Relaxed structures: Ir(111) on CaTiO3(100) (orthorhombic perovskite structure)

The metal film is strained to fit the substrate, and the learned potential PET-MAD placed it. DFT then relaxed the substrate's upper half and the film's two nearest planes, with the rest of the film rigid.

The substrate's slab alone (24 Ca, 72 O and 24 Ti atoms), relaxed in r2SCAN+rVV10:
120
Lattice="0 5.3505 0 -22.8233 0 0 0 0 29.9092" pbc="T T F"
O -22.719 1.726 5.5
O -19.123 1.726 5.5
O -15.111 1.726 5.5
O -11.515 1.726 5.5
O -7.503 1.726 5.5
O -3.908 1.726 5.5
O -20.921 4.987 6.15
O -13.313 4.987 6.15
O -5.705 4.987 6.15
Ca -17.117 2.681 6.242
Ca -9.509 2.681 6.242
Ca -1.901 2.681 6.242
O -17.117 0.121 6.401
O -9.509 0.121 6.401
O -1.902 0.121 6.401
Ti -22.739 0.257 6.456
Ti -19.103 0.257 6.456
Ti -15.131 0.257 6.456
Ti -11.495 0.257 6.456
Ti -7.523 0.257 6.456
Ti -3.887 0.257 6.456
Ca -20.921 2.774 6.593
Ca -13.313 2.774 6.593
Ca -5.705 2.774 6.593
O -18.788 3.74 7.515
O -15.446 3.74 7.515
O -11.18 3.74 7.515
O -7.838 3.74 7.515
O -3.572 3.74 7.515
O -0.231 3.74 7.515
O -22.53 1.06 8.074
O -19.312 1.06 8.074
O -14.922 1.06 8.074
O -11.704 1.06 8.074
O -7.314 1.06 8.074
O -4.096 1.06 8.074
Ca -17.118 5.338 8.905
Ca -9.51 5.338 8.905
Ca -1.902 5.338 8.905
Ti -19.014 2.808 9.105
Ti -15.221 2.808 9.105
Ti -11.406 2.808 9.105
Ti -7.613 2.808 9.105
Ti -3.799 2.808 9.105
Ti -0.005 2.808 9.105
O -20.921 3.09 9.055
O -13.313 3.09 9.055
O -5.706 3.09 9.055
O -17.117 2.283 9.19
O -9.509 2.283 9.19
O -1.901 2.283 9.19
Ca -20.921 0.095 9.478
Ca -13.313 0.095 9.478
Ca -5.706 0.095 9.478
O -18.712 4.233 10.292
O -15.524 4.233 10.292
O -11.104 4.233 10.292
O -7.916 4.233 10.292
O -3.496 4.233 10.292
O -0.308 4.233 10.292
O -22.516 1.567 10.773
O -19.327 1.567 10.773
O -14.908 1.567 10.773
O -11.72 1.567 10.773
O -7.3 1.567 10.773
O -4.112 1.567 10.773
Ca -17.118 2.765 11.549
Ca -9.51 2.765 11.549
Ca -1.902 2.765 11.549
O -20.922 4.948 11.839
O -13.314 4.948 11.839
O -5.706 4.948 11.839
Ti -22.817 0.129 11.94
Ti -19.026 0.129 11.941
Ti -15.209 0.129 11.94
Ti -11.418 0.129 11.941
Ti -7.601 0.129 11.94
Ti -3.811 0.129 11.941
O -17.118 0.413 11.991
O -9.51 0.413 11.991
O -1.902 0.413 11.991
Ca -20.922 2.659 12.144
Ca -13.314 2.659 12.144
Ca -5.706 2.659 12.144
O -18.715 3.726 12.961
O -15.52 3.726 12.961
O -11.108 3.726 12.961
O -7.913 3.726 12.961
O -3.5 3.726 12.961
O -0.305 3.726 12.961
O -22.58 1.044 13.541
O -19.264 1.044 13.541
O -14.972 1.044 13.541
O -11.656 1.044 13.541
O -7.364 1.044 13.541
O -4.048 1.044 13.541
Ca -17.118 0.078 14.456
Ca -9.51 0.078 14.456
Ca -1.902 0.078 14.456
O -20.922 2.843 14.601
O -13.314 2.843 14.601
O -5.706 2.843 14.601
Ti -18.93 2.913 14.572
Ti -15.306 2.913 14.572
Ti -11.322 2.913 14.572
Ti -7.698 2.913 14.572
Ti -3.715 2.913 14.572
Ti -0.09 2.913 14.572
Ca -20.922 5.28 14.804
Ca -13.314 5.28 14.804
Ca -5.706 5.28 14.804
O -17.118 2.288 14.881
O -9.51 2.288 14.881
O -1.902 2.288 14.881
O -18.901 4.371 15.546
O -15.335 4.371 15.546
O -11.293 4.371 15.546
O -7.727 4.371 15.546
O -3.685 4.371 15.546
O -0.12 4.371 15.546

The strained film alone (80 Ir atoms), relaxed in r2SCAN+rVV10:
80
Lattice="0 5.3505 0 -22.8233 0 0 0 0 29.9092" pbc="T T F"
Ir -18.351 0.733 17.81
Ir -13.787 0.733 17.81
Ir -9.222 0.733 17.81
Ir -4.657 0.733 17.81
Ir -0.093 0.733 17.81
Ir -20.634 2.071 17.81
Ir -16.069 2.071 17.81
Ir -11.504 2.071 17.81
Ir -6.94 2.071 17.81
Ir -2.375 2.071 17.81
Ir -18.351 3.408 17.81
Ir -13.787 3.408 17.81
Ir -9.222 3.408 17.81
Ir -4.657 3.408 17.81
Ir -0.093 3.408 17.81
Ir -20.634 4.746 17.81
Ir -16.069 4.746 17.81
Ir -11.504 4.746 17.81
Ir -6.94 4.746 17.81
Ir -2.375 4.746 17.81
Ir -21.379 0.733 20.007
Ir -16.815 0.733 20.007
Ir -12.25 0.733 20.007
Ir -7.685 0.733 20.007
Ir -3.121 0.733 20.007
Ir -19.097 2.07 20.007
Ir -14.532 2.07 20.007
Ir -9.968 2.07 20.007
Ir -5.403 2.07 20.007
Ir -0.838 2.07 20.007
Ir -21.379 3.408 20.007
Ir -16.815 3.408 20.007
Ir -12.25 3.408 20.007
Ir -7.685 3.408 20.007
Ir -3.121 3.408 20.007
Ir -19.097 4.745 20.007
Ir -14.532 4.745 20.007
Ir -9.968 4.745 20.007
Ir -5.403 4.745 20.007
Ir -0.838 4.745 20.007
Ir -19.851 0.733 22.217
Ir -15.287 0.733 22.217
Ir -10.722 0.733 22.217
Ir -6.157 0.733 22.217
Ir -1.593 0.733 22.217
Ir -22.134 2.07 22.217
Ir -17.569 2.07 22.217
Ir -13.004 2.07 22.217
Ir -8.44 2.07 22.217
Ir -3.875 2.07 22.217
Ir -19.851 3.408 22.217
Ir -15.287 3.408 22.217
Ir -10.722 3.408 22.217
Ir -6.157 3.408 22.217
Ir -1.593 3.408 22.217
Ir -22.134 4.746 22.217
Ir -17.569 4.746 22.217
Ir -13.004 4.746 22.217
Ir -8.44 4.746 22.217
Ir -3.875 4.746 22.217
Ir -18.33 0.733 24.431
Ir -13.765 0.733 24.431
Ir -9.201 0.733 24.431
Ir -4.636 0.733 24.431
Ir -0.071 0.733 24.431
Ir -20.612 2.07 24.431
Ir -16.048 2.07 24.431
Ir -11.483 2.07 24.431
Ir -6.918 2.07 24.431
Ir -2.354 2.07 24.431
Ir -18.33 3.408 24.431
Ir -13.765 3.408 24.431
Ir -9.201 3.408 24.431
Ir -4.636 3.408 24.431
Ir -0.071 3.408 24.431
Ir -20.612 4.746 24.431
Ir -16.048 4.746 24.431
Ir -11.483 4.746 24.431
Ir -6.918 4.746 24.431
Ir -2.354 4.746 24.431
